Relaxed structures from a DFT study of Ni substituting for Cu at the (101)[010] symmetric tilt grain boundary in θ-CuAl2

They can include metastable forms and reference structures, such as a clean host or a free molecule. Learned potentials proposed many of the starting structures, and made any amorphous part.

A periodic cell (Al64Cu31Ni), relaxed in r2SCAN:
96
Lattice="12.0028 0 0 0 12.0028 0 0 0 9.5995" pbc="T T T"
Al 2.002 0.933 0.023
Al 5.047 2.047 0
Al 11.073 2.005 0.023
Al 5.042 8.049 0
Al 0.932 9.998 0.026
Al 6.958 9.955 0
Al 10 11.07 0.021
Ni 0.002 0 1.196
Cu 6.003 -0.001 1.199
Cu 2.997 2.997 1.198
Cu 9.005 2.997 1.198
Cu 0.001 6.001 1.198
Cu 6.003 6.001 1.198
Cu 2.997 9.006 1.199
Cu 9.005 9.006 1.198
Al 10.002 0.933 2.368
Al 3.958 0.953 2.399
Al 0.931 2.005 2.37
Al 6.958 2.046 2.398
Al 5.04 3.954 2.397
Al 11.048 3.957 2.398
Al 2.047 5.046 2.397
Al 8.049 5.041 2.398
Al 3.954 6.961 2.398
Al 9.956 6.956 2.395
Al 0.952 8.048 2.398
Al 6.962 8.048 2.397
Al 5.045 9.956 2.398
Al 11.069 10.001 2.369
Al 2.006 11.073 2.372
Al 8.051 11.054 2.4
Cu 0 0 3.615
Cu 6.002 -0.001 3.599
Cu 2.988 2.995 3.592
Cu 9.009 2.986 3.593
Cu -0.001 6.002 3.598
Cu 6.001 6.001 3.597
Cu 2.996 9.015 3.593
Cu 9.017 9.008 3.592
Al 2.046 0.958 4.797
Al 8.046 0.955 4.798
Al 5.045 2.047 4.797
Al 11.046 2.047 4.8
Al 0.955 3.955 4.796
Al 6.958 3.953 4.796
Al 3.955 5.043 4.797
Al 9.957 5.044 4.795
Al 2.047 6.958 4.795
Al 8.049 6.959 4.796
Al 5.045 8.049 4.798
Al 11.047 8.047 4.798
Al 0.957 9.955 4.798
Al 6.958 9.955 4.795
Al 3.957 11.047 4.797
Al 9.957 11.045 4.799
Cu 0.001 -0.001 5.996
Cu 6.002 -0.001 5.999
Cu 3 3 5.997
Cu 9.002 3 5.998
Cu 0.001 6 5.997
Cu 6.003 6.001 5.998
Cu 2.999 9.003 5.998
Cu 9.002 9.003 5.997
Al 3.956 0.954 7.199
Al 9.956 0.956 7.194
Al 0.958 2.046 7.194
Al 6.959 2.046 7.202
Al 5.044 3.954 7.199
Al 11.047 3.956 7.199
Al 2.047 5.044 7.2
Al 8.049 5.043 7.2
Al 3.954 6.957 7.199
Al 9.956 6.957 7.199
Al 0.957 8.045 7.199
Al 6.96 8.048 7.199
Al 5.045 9.956 7.201
Al 11.046 9.954 7.193
Al 2.047 11.045 7.195
Al 8.047 11.047 7.201
Cu 6 0 8.399
Cu 2.996 2.986 8.402
Cu 9.017 2.994 8.403
Cu 0 6.001 8.398
Cu 6.001 6.002 8.399
Cu 2.989 9.008 8.403
Cu 9.009 9.014 8.402
Cu -0.001 12.001 8.378
Al 8.047 0.952 9.598
Al 0.953 3.956 9.597
Al 6.962 3.953 9.597
Al 3.955 5.04 9.598
Al 9.957 5.044 9.598
Al 2.046 6.958 9.598
Al 8.049 6.961 9.598
Al 11.051 8.047 9.597
Al 3.956 11.051 9.597

A periodic cell (Al112Cu55Ni), relaxed in r2SCAN with the first 28 atoms held:
168
Lattice="9.0021 -3.8423 0 6.0014 7.6847 0 0 0 26.5595" pbc="T T T"
Cu 6.043 -1.487 0
Al 4.078 0.1 0
Al 10.079 0.101 0
Al 1.006 0.968 0
Al 7.007 0.969 0
Cu 3.042 2.355 0
Cu 9.043 2.356 0
Al 7.079 3.943 0
Al 13.08 3.943 0
Al 4.006 4.811 0
Al 10.007 4.811 0
Cu 6.042 6.198 0
Al 8.067 -1.391 1.569
Al 5.066 2.451 1.569
Al 11.068 2.452 1.569
Al 8.067 6.294 1.569
Cu 8.968 -3.787 1.955
Cu 5.968 0.055 1.955
Cu 11.969 0.055 1.955
Cu 8.968 3.897 1.955
Cu 8.968 -3.787 24.604
Cu 5.968 0.055 24.604
Cu 11.969 0.055 24.604
Cu 8.968 3.897 24.604
Al 8.067 -1.391 24.991
Al 5.066 2.451 24.991
Al 11.068 2.452 24.991
Al 8.067 6.294 24.991
Al 2.1 1.588 2.369
Al 8.1 1.588 2.369
Al 5.099 5.431 2.37
Al 11.102 5.43 2.37
Al 3.967 0.079 3.51
Al 9.967 0.078 3.507
Al 6.967 3.924 3.51
Al 12.968 3.922 3.513
Cu 9.001 -2.256 3.813
Cu 6 1.588 3.816
Cu 12.001 1.589 3.815
Cu 9.003 5.43 3.815
Al 6.955 -0.762 4.177
Al 3.957 3.085 4.178
Al 9.959 3.084 4.18
Al 6.957 6.925 4.178
Al 2.047 1.586 5.368
Al 8.047 1.584 5.365
Al 5.05 5.43 5.373
Al 11.048 5.428 5.378
Cu 3.002 -0.762 5.706
Cu 9 -0.766 5.703
Cu 6.001 3.084 5.705
Cu 12.004 3.08 5.711
Al 8.047 -3.106 6.048
Al 5.052 0.74 6.046
Al 11.054 0.733 6.04
Al 8.055 4.58 6.047
Al 6.952 -0.767 7.243
Al 3.962 3.089 7.245
Al 9.962 3.078 7.24
Al 6.96 6.928 7.242
Cu 3.008 0.744 7.579
Cu 9.008 0.735 7.573
Cu 6.023 4.584 7.588
Cu 11.996 4.576 7.6
Al 3.952 -1.607 7.922
Al 9.963 -1.614 7.912
Al 6.962 2.231 7.904
Al 12.969 2.237 7.917
Al 8.045 -3.102 9.115
Al 5.054 0.743 9.114
Al 11.059 0.731 9.096
Al 8.065 4.562 9.15
Cu 9.011 2.214 9.449
Cu 5.998 -1.608 9.477
Cu 3.012 2.232 9.471
Cu 6.007 6.083 9.467
Al 2.059 -0.107 9.776
Al 8.037 -0.112 9.764
Al 5.042 3.744 9.778
Al 10.998 3.742 9.828
Al 9.916 -1.609 10.91
Al 12.917 2.244 10.914
Al 6.95 2.262 10.915
Al 9.888 6.015 10.94
Cu 6.046 -0.055 11.322
Cu 3.034 3.781 11.323
Ni 9 3.751 11.319
Cu 6.061 7.606 11.327
Al 6.959 -2.445 11.716
Al 3.943 1.388 11.719
Al 9.94 1.43 11.692
Al 6.996 5.204 11.701
Al 10.901 3.738 13.084
Cu 8.969 -2.373 13.281
Al 4.99 -0.949 13.278
Al 10.972 -0.937 13.277
Al 1.941 -0.105 13.306
Al 7.939 -0.107 13.294
Cu 5.977 1.481 13.281
Cu 11.977 1.488 13.281
Al 14.036 2.838 13.277
Al 8.027 2.885 13.264
Al 4.935 3.734 13.284
Cu 8.975 5.322 13.301
Al 6.922 -2.482 14.834
Al 3.942 1.384 14.844
Al 9.956 1.397 14.844
Al 6.949 5.216 14.861
Cu 6.048 -0.067 15.239
Cu 3.046 3.78 15.236
Cu 9.052 3.776 15.245
Cu 6.039 7.62 15.242
Al 3.917 -1.6 15.645
Al 9.917 -1.6 15.645
Al 6.924 2.245 15.63
Al 12.918 2.247 15.646
Al 2.049 -0.093 16.782
Al 8.05 -0.093 16.782
Al 5.054 3.746 16.781
Al 11.05 3.747 16.795
Cu 6.015 -1.602 17.092
Cu 3.014 2.243 17.091
Cu 9.015 2.241 17.094
Cu 6.014 6.084 17.096
Al 8.054 -3.094 17.457
Al 5.053 0.746 17.452
Al 11.055 0.745 17.457
Al 8.055 4.587 17.464
Al 6.968 2.243 18.65
Al 3.971 -1.597 18.651
Al 9.971 -1.598 18.651
Al 12.97 2.243 18.651
Cu 3.01 0.747 18.978
Cu 9.01 0.747 18.98
Cu 6.009 4.588 18.981
Cu 12.013 4.59 18.982
Al 6.965 -0.752 19.322
Al 3.963 3.09 19.321
Al 9.965 3.089 19.326
Al 6.966 6.932 19.322
Al 8.051 -3.1 20.518
Al 5.049 0.743 20.517
Al 11.05 0.743 20.518
Al 8.049 4.585 20.517
Cu 3.004 -0.757 20.859
Cu 9.004 -0.757 20.859
Cu 6.003 3.085 20.86
Cu 12.006 3.085 20.861
Al 2.045 1.588 21.189
Al 8.046 1.588 21.19
Al 5.046 5.431 21.191
Al 11.047 5.431 21.191
Al 6.962 -0.756 22.384
Al 3.96 3.086 22.384
Al 9.962 3.085 22.383
Al 6.962 6.928 22.383
Cu 9.002 -2.254 22.746
Cu 6 1.589 22.747
Cu 12.002 1.589 22.747
Cu 9.001 5.431 22.746
Al 3.966 0.081 23.056
Al 9.967 0.081 23.055
Al 6.966 3.923 23.056
Al 12.968 3.924 23.056
Al 2.1 1.586 24.193
Al 8.101 1.585 24.193
Al 5.1 5.429 24.194
Al 11.102 5.428 24.194

A periodic cell (Al112Cu55Ni), relaxed in r2SCAN with the first 28 atoms held:
168
Lattice="9.0021 -3.8423 0 6.0014 7.6847 0 0 0 26.5595" pbc="T T T"
Cu 6.043 -1.487 0
Al 4.078 0.1 0
Al 10.079 0.101 0
Al 1.006 0.968 0
Al 7.007 0.969 0
Cu 3.042 2.355 0
Cu 9.043 2.356 0
Al 7.079 3.943 0
Al 13.08 3.943 0
Al 4.006 4.811 0
Al 10.007 4.811 0
Cu 6.042 6.198 0
Al 8.067 -1.391 1.569
Al 5.066 2.451 1.569
Al 11.068 2.452 1.569
Al 8.067 6.294 1.569
Cu 8.968 -3.787 1.955
Cu 5.968 0.055 1.955
Cu 11.969 0.055 1.955
Cu 8.968 3.897 1.955
Cu 8.968 -3.787 24.604
Cu 5.968 0.055 24.604
Cu 11.969 0.055 24.604
Cu 8.968 3.897 24.604
Al 8.067 -1.391 24.991
Al 5.066 2.451 24.991
Al 11.068 2.452 24.991
Al 8.067 6.294 24.991
Al 2.1 1.588 2.369
Al 8.101 1.588 2.369
Al 5.1 5.431 2.37
Al 11.101 5.43 2.369
Al 3.967 0.08 3.511
Al 9.969 0.081 3.511
Al 6.968 3.923 3.512
Al 12.969 3.923 3.511
Cu 9.002 -2.254 3.815
Cu 6 1.588 3.816
Cu 12.003 1.589 3.815
Cu 9.002 5.431 3.816
Al 6.958 -0.759 4.178
Al 3.957 3.085 4.179
Al 9.959 3.085 4.179
Al 6.958 6.926 4.179
Al 2.048 1.589 5.373
Al 8.049 1.587 5.372
Al 5.048 5.43 5.372
Al 11.05 5.431 5.374
Cu 3.001 -0.759 5.707
Cu 9.003 -0.761 5.705
Cu 6.002 3.081 5.706
Cu 12.004 3.083 5.707
Al 8.052 -3.102 6.048
Al 5.054 0.738 6.05
Al 11.054 0.739 6.044
Al 8.053 4.581 6.045
Al 6.963 -0.757 7.248
Al 3.958 3.086 7.247
Al 9.962 3.089 7.245
Al 6.96 6.928 7.242
Cu 3.011 0.746 7.586
Cu 9.013 0.743 7.583
Cu 6.01 4.583 7.584
Cu 12.012 4.588 7.587
Al 3.969 -1.601 7.919
Al 9.965 -1.604 7.921
Al 6.965 2.236 7.916
Al 12.966 2.236 7.916
Al 8.057 -3.11 9.109
Al 5.054 0.742 9.115
Al 11.058 0.739 9.113
Al 8.059 4.583 9.111
Cu 6.022 -1.613 9.486
Cu 2.997 2.235 9.485
Cu 9.015 2.24 9.468
Cu 6.017 6.072 9.471
Al 2.047 -0.099 9.771
Al 8.054 -0.093 9.777
Al 5.044 3.738 9.78
Al 11.059 3.737 9.784
Al 3.918 -1.605 10.918
Al 6.921 2.241 10.92
Al 12.93 2.223 10.922
Al 9.883 -1.617 10.969
Cu 6.05 -0.065 11.327
Cu 3.049 3.766 11.339
Cu 9.054 3.778 11.329
Cu 6.061 7.593 11.321
Al 7.029 -2.411 11.75
Al 3.959 1.382 11.728
Al 9.973 1.399 11.709
Al 6.929 5.203 11.736
Ni 8.996 -2.377 13.286
Al 4.998 -0.964 13.283
Al 10.982 -0.992 13.283
Al 8.003 -0.154 13.297
Al 1.9 -0.089 13.293
Cu 6.008 1.456 13.285
Cu 11.987 1.476 13.284
Al 8.039 2.84 13.283
Al 13.955 2.974 13.282
Al 4.942 3.722 13.293
Al 10.944 3.744 13.299
Cu 8.967 5.329 13.284
Al 7.023 -2.42 14.821
Al 3.957 1.376 14.841
Al 6.93 5.199 14.835
Al 9.97 1.392 14.861
Cu 6.046 -0.066 15.244
Cu 3.045 3.766 15.232
Cu 9.051 3.777 15.242
Cu 6.056 7.592 15.249
Al 3.918 -1.603 15.646
Al 9.881 -1.615 15.595
Al 6.92 2.244 15.645
Al 12.93 2.224 15.641
Al 2.047 -0.1 16.79
Al 8.053 -0.093 16.787
Al 5.043 3.737 16.782
Al 11.06 3.737 16.777
Cu 6.022 -1.613 17.081
Cu 2.996 2.234 17.081
Cu 9.015 2.24 17.099
Cu 6.016 6.071 17.095
Al 8.052 -3.111 17.458
Al 5.05 0.742 17.453
Al 11.054 0.738 17.454
Al 8.055 4.582 17.457
Al 3.97 -1.6 18.648
Al 9.966 -1.604 18.645
Al 12.967 2.236 18.65
Al 6.967 2.237 18.651
Cu 3.008 0.745 18.977
Cu 9.012 0.741 18.981
Cu 6.007 4.581 18.979
Cu 12.009 4.586 18.976
Al 6.964 -0.758 19.318
Al 3.96 3.083 19.317
Al 9.964 3.087 19.32
Al 6.963 6.926 19.323
Al 8.048 -3.101 20.515
Al 5.049 0.739 20.513
Al 11.051 0.738 20.518
Al 8.049 4.582 20.517
Cu 3.001 -0.759 20.858
Cu 9.003 -0.761 20.86
Cu 6.003 3.081 20.859
Cu 12.005 3.083 20.857
Al 2.045 1.588 21.188
Al 8.046 1.585 21.19
Al 5.045 5.428 21.189
Al 11.047 5.43 21.188
Al 6.96 -0.759 22.384
Al 3.959 3.084 22.382
Al 9.961 3.084 22.383
Al 6.961 6.926 22.383
Cu 9.001 -2.255 22.746
Cu 5.999 1.586 22.745
Cu 12.001 1.588 22.746
Cu 9.001 5.43 22.745
Al 3.965 0.08 23.054
Al 9.967 0.08 23.055
Al 6.967 3.922 23.054
Al 12.967 3.923 23.055
Al 2.099 1.586 24.193
Al 8.101 1.585 24.193
Al 5.1 5.428 24.192
Al 11.101 5.428 24.193

A slab (Al112Cu55Ni), relaxed in r2SCAN with the first 28 atoms held:
168
Lattice="9.0021 -3.8423 0 6.0014 7.6847 0 0 0 38.04" pbc="T T F"
Cu 5.957 0.001 16.125
Cu 11.958 0.001 16.125
Cu 8.958 3.843 16.125
Cu 14.96 3.843 16.125
Al 8.061 -1.443 16.526
Al 5.061 2.399 16.526
Al 11.062 2.399 16.526
Al 8.061 6.241 16.526
Cu 6.03 -1.553 18.077
Al 4.078 0.04 18.078
Al 10.079 0.041 18.078
Al 1.004 0.894 18.084
Al 7.005 0.895 18.084
Cu 3.03 2.289 18.077
Cu 9.031 2.29 18.077
Al 7.079 3.883 18.078
Al 13.08 3.883 18.078
Al 4.005 4.737 18.084
Al 10.006 4.737 18.084
Cu 6.03 6.132 18.077
Al 8.042 -1.456 19.645
Al 5.041 2.386 19.645
Al 11.043 2.386 19.645
Al 8.042 6.228 19.645
Cu 5.951 -0.002 20.035
Cu 11.953 -0.001 20.035
Cu 8.952 3.841 20.035
Cu 14.954 3.84 20.035
Al 7.315 -2.096 6.497
Al 4.315 1.746 6.497
Al 10.315 1.746 6.497
Al 7.315 5.589 6.497
Cu 5.97 -0.024 6.761
Cu 11.971 -0.024 6.761
Cu 8.971 3.818 6.761
Cu 14.972 3.818 6.761
Al 3.992 -1.566 7.144
Al 9.993 -1.567 7.144
Al 6.993 2.276 7.144
Al 12.994 2.275 7.144
Al 2.01 -0.077 8.304
Al 8.012 -0.077 8.304
Al 5.011 3.765 8.304
Al 11.012 3.765 8.304
Cu 5.998 -1.618 8.653
Cu 2.997 2.224 8.653
Cu 8.998 2.224 8.653
Cu 5.997 6.066 8.653
Al 8.016 -3.143 9.006
Al 5.015 0.7 9.005
Al 11.016 0.7 9.006
Al 8.015 4.542 9.005
Al 3.955 -1.642 10.178
Al 9.956 -1.642 10.178
Al 6.956 2.2 10.178
Al 12.957 2.2 10.178
Cu 2.979 0.692 10.528
Cu 8.981 0.692 10.528
Cu 5.98 4.534 10.528
Cu 11.981 4.534 10.528
Al 6.945 -0.802 10.855
Al 3.945 3.041 10.854
Al 9.946 3.041 10.855
Al 6.945 6.883 10.854
Al 8.027 -3.155 12.044
Al 5.026 0.687 12.044
Al 11.028 0.687 12.045
Al 8.027 4.529 12.045
Cu 2.983 -0.811 12.395
Cu 8.984 -0.811 12.396
Cu 5.983 3.031 12.396
Cu 11.985 3.031 12.396
Al 2.024 1.538 12.72
Al 8.026 1.538 12.72
Al 5.025 5.381 12.72
Al 11.026 5.381 12.72
Al 6.94 -0.813 13.909
Al 3.939 3.029 13.909
Al 9.94 3.029 13.909
Al 6.94 6.871 13.908
Cu 8.983 -2.309 14.27
Cu 5.982 1.533 14.27
Cu 11.983 1.533 14.27
Cu 8.982 5.376 14.27
Al 3.948 0.021 14.59
Al 9.95 0.021 14.591
Al 6.95 3.863 14.591
Al 12.951 3.864 14.591
Al 2.082 1.532 15.72
Al 8.084 1.533 15.72
Al 5.083 5.375 15.72
Al 11.084 5.375 15.719
Al 2.08 1.534 20.449
Al 8.079 1.535 20.449
Al 5.08 5.376 20.451
Al 11.08 5.376 20.451
Al 3.946 0.029 21.577
Al 9.947 0.029 21.572
Al 6.947 3.873 21.577
Al 12.948 3.872 21.576
Cu 8.984 -2.309 21.891
Cu 5.982 1.535 21.895
Cu 11.985 1.535 21.893
Cu 8.984 5.377 21.894
Al 6.942 -0.813 22.249
Al 9.947 3.033 22.25
Al 6.945 6.874 22.25
Al 3.944 3.033 22.251
Al 2.036 1.532 23.431
Al 8.038 1.531 23.427
Al 5.041 5.376 23.435
Al 11.038 5.373 23.436
Cu 2.991 -0.812 23.777
Cu 8.991 -0.817 23.77
Cu 5.99 3.032 23.777
Cu 11.996 3.027 23.776
Al 8.037 -3.158 24.121
Al 5.04 0.688 24.125
Al 11.044 0.68 24.116
Al 8.04 4.529 24.124
Al 6.952 -0.813 25.307
Al 3.956 3.038 25.316
Al 9.955 3.026 25.296
Al 6.953 6.878 25.31
Cu 2.992 0.696 25.639
Cu 8.994 0.685 25.629
Cu 6.005 4.532 25.647
Cu 11.986 4.527 25.645
Al 3.95 -1.653 25.986
Al 9.957 -1.657 25.983
Al 6.956 2.185 25.976
Al 12.959 2.19 25.989
Al 8.042 -3.147 27.166
Al 5.04 0.698 27.17
Al 11.044 0.688 27.164
Al 8.065 4.519 27.204
Cu 6.005 -1.656 27.503
Cu 3.004 2.189 27.514
Cu 9.008 2.168 27.488
Cu 6.006 6.036 27.503
Al 2.039 -0.154 27.849
Al 8.036 -0.166 27.84
Al 5.03 3.696 27.853
Al 11 3.685 27.86
Al 9.979 -1.658 29.034
Al 7.005 2.215 29.003
Al 12.98 2.195 29.025
Al 9.96 5.984 29.024
Ni 9.004 3.714 29.347
Cu 5.987 -0.118 29.358
Cu 2.977 3.73 29.376
Cu 5.998 7.549 29.375
Al 6.982 -2.417 29.725
Al 3.97 1.423 29.74
Al 9.937 1.451 29.73
Al 7.031 5.227 29.704
Al 10.972 3.768 30.816
Al 1.993 -0.084 30.886
Al 7.981 -0.076 30.896
Al 5.027 3.778 30.86
Cu 6.017 1.472 31.247
Cu 9.017 -2.376 31.261
Cu 12.025 1.468 31.254
Cu 9.025 5.317 31.256
Al 7.778 3.161 31.436
Al 4.683 -0.604 31.518
Al 10.65 -0.574 31.522
Al 13.648 3.259 31.527

A slab (Al112Cu55Ni), relaxed in r2SCAN with the first 28 atoms held:
168
Lattice="9.0021 -3.8423 0 6.0014 7.6847 0 0 0 38.04" pbc="T T F"
Cu 5.957 0.001 16.125
Cu 11.958 0.001 16.125
Cu 8.958 3.843 16.125
Cu 14.96 3.843 16.125
Al 8.061 -1.443 16.526
Al 5.061 2.399 16.526
Al 11.062 2.399 16.526
Al 8.061 6.241 16.526
Cu 6.03 -1.553 18.077
Al 4.078 0.04 18.078
Al 10.079 0.041 18.078
Al 1.004 0.894 18.084
Al 7.005 0.895 18.084
Cu 3.03 2.289 18.077
Cu 9.031 2.29 18.077
Al 7.079 3.883 18.078
Al 13.08 3.883 18.078
Al 4.005 4.737 18.084
Al 10.006 4.737 18.084
Cu 6.03 6.132 18.077
Al 8.042 -1.456 19.645
Al 5.041 2.386 19.645
Al 11.043 2.386 19.645
Al 8.042 6.228 19.645
Cu 5.951 -0.002 20.035
Cu 11.953 -0.001 20.035
Cu 8.952 3.841 20.035
Cu 14.954 3.84 20.035
Al 7.317 -2.106 6.504
Al 4.339 1.787 6.492
Al 10.281 1.814 6.508
Al 7.327 5.507 6.517
Cu 5.969 -0.012 6.76
Cu 11.945 0.004 6.765
Cu 5.987 7.64 6.767
Ni 8.972 3.838 6.89
Al 3.989 -1.619 7.12
Al 7.056 2.325 7.086
Al 9.989 -1.572 7.155
Al 12.99 2.286 7.157
Al 2.034 -0.081 8.292
Al 8.001 -0.075 8.306
Al 5.016 3.767 8.301
Al 10.985 3.783 8.304
Cu 3.001 2.23 8.646
Cu 6.002 -1.608 8.652
Cu 8.999 2.201 8.684
Cu 6.001 6.071 8.656
Al 8.015 -3.14 9.007
Al 5.011 0.703 8.988
Al 11.022 0.695 9.016
Al 8.043 4.532 9.01
Al 3.965 -1.626 10.186
Al 9.962 -1.648 10.181
Al 6.951 2.192 10.189
Al 12.963 2.208 10.178
Cu 2.987 0.701 10.528
Cu 8.985 0.686 10.535
Cu 5.992 4.534 10.52
Cu 11.978 4.538 10.524
Al 3.95 3.047 10.85
Al 6.958 6.883 10.847
Al 6.949 -0.804 10.858
Al 9.952 3.034 10.874
Al 8.032 -3.158 12.042
Al 5.032 0.692 12.042
Al 8.029 4.533 12.046
Al 11.034 0.685 12.051
Cu 2.987 -0.806 12.398
Cu 8.987 -0.814 12.397
Cu 5.985 3.037 12.398
Cu 11.992 3.034 12.396
Al 2.027 1.538 12.721
Al 8.023 1.535 12.724
Al 5.032 5.384 12.72
Al 11.032 5.385 12.722
Al 6.942 -0.811 13.911
Al 3.94 3.034 13.907
Al 9.943 3.031 13.906
Al 6.943 6.873 13.909
Cu 8.985 -2.309 14.272
Cu 5.981 1.536 14.271
Cu 11.985 1.536 14.272
Cu 8.986 5.378 14.271
Al 3.95 0.023 14.592
Al 9.951 0.022 14.592
Al 6.949 3.867 14.592
Al 12.952 3.866 14.591
Al 2.084 1.533 15.72
Al 8.084 1.533 15.719
Al 5.083 5.376 15.72
Al 11.086 5.375 15.721
Al 2.079 1.533 20.45
Al 8.08 1.533 20.45
Al 5.079 5.376 20.45
Al 11.08 5.376 20.452
Al 3.946 0.029 21.576
Al 9.947 0.028 21.576
Al 6.947 3.871 21.576
Al 12.949 3.871 21.576
Cu 8.983 -2.308 21.893
Cu 5.982 1.534 21.894
Cu 11.983 1.534 21.893
Cu 8.982 5.377 21.894
Al 6.943 -0.811 22.249
Al 3.942 3.031 22.249
Al 9.943 3.031 22.249
Al 6.943 6.874 22.25
Al 2.035 1.533 23.434
Al 8.036 1.533 23.434
Al 5.035 5.375 23.434
Al 11.037 5.376 23.433
Cu 2.988 -0.813 23.776
Cu 8.989 -0.814 23.776
Cu 5.989 3.029 23.776
Cu 11.99 3.029 23.776
Al 8.038 -3.157 24.122
Al 5.037 0.686 24.122
Al 11.038 0.685 24.122
Al 8.037 4.528 24.122
Al 6.952 -0.807 25.312
Al 3.951 3.035 25.312
Al 9.953 3.035 25.312
Al 6.952 6.877 25.312
Cu 2.99 0.691 25.64
Cu 8.992 0.691 25.639
Cu 5.991 4.533 25.639
Cu 11.992 4.533 25.639
Al 3.955 -1.652 25.987
Al 9.956 -1.652 25.987
Al 6.955 2.19 25.987
Al 12.957 2.19 25.987
Al 8.044 -3.146 27.168
Al 5.044 0.697 27.168
Al 11.045 0.696 27.167
Al 8.044 4.539 27.168
Cu 6.006 -1.655 27.508
Cu 3.005 2.188 27.508
Cu 9.007 2.188 27.508
Cu 6.006 6.03 27.508
Al 2.037 -0.154 27.85
Al 8.039 -0.154 27.85
Al 5.038 3.688 27.85
Al 11.04 3.688 27.85
Al 3.978 -1.653 29.034
Al 9.98 -1.653 29.034
Al 6.979 2.189 29.034
Al 12.981 2.189 29.035
Cu 5.994 -0.124 29.373
Cu 2.993 3.718 29.373
Cu 8.995 3.718 29.373
Cu 5.994 7.561 29.374
Al 6.977 -2.429 29.733
Al 3.977 1.414 29.733
Al 9.978 1.413 29.733
Al 6.977 5.256 29.733
Al 1.997 -0.079 30.887
Al 7.999 -0.079 30.887
Al 4.998 3.763 30.887
Al 11 3.763 30.887
Cu 9.022 -2.377 31.269
Cu 6.021 1.465 31.269
Cu 12.023 1.465 31.269
Cu 9.022 5.307 31.269
Al 4.676 -0.602 31.534
Al 10.678 -0.602 31.534
Al 7.678 3.24 31.534
Al 13.679 3.241 31.534
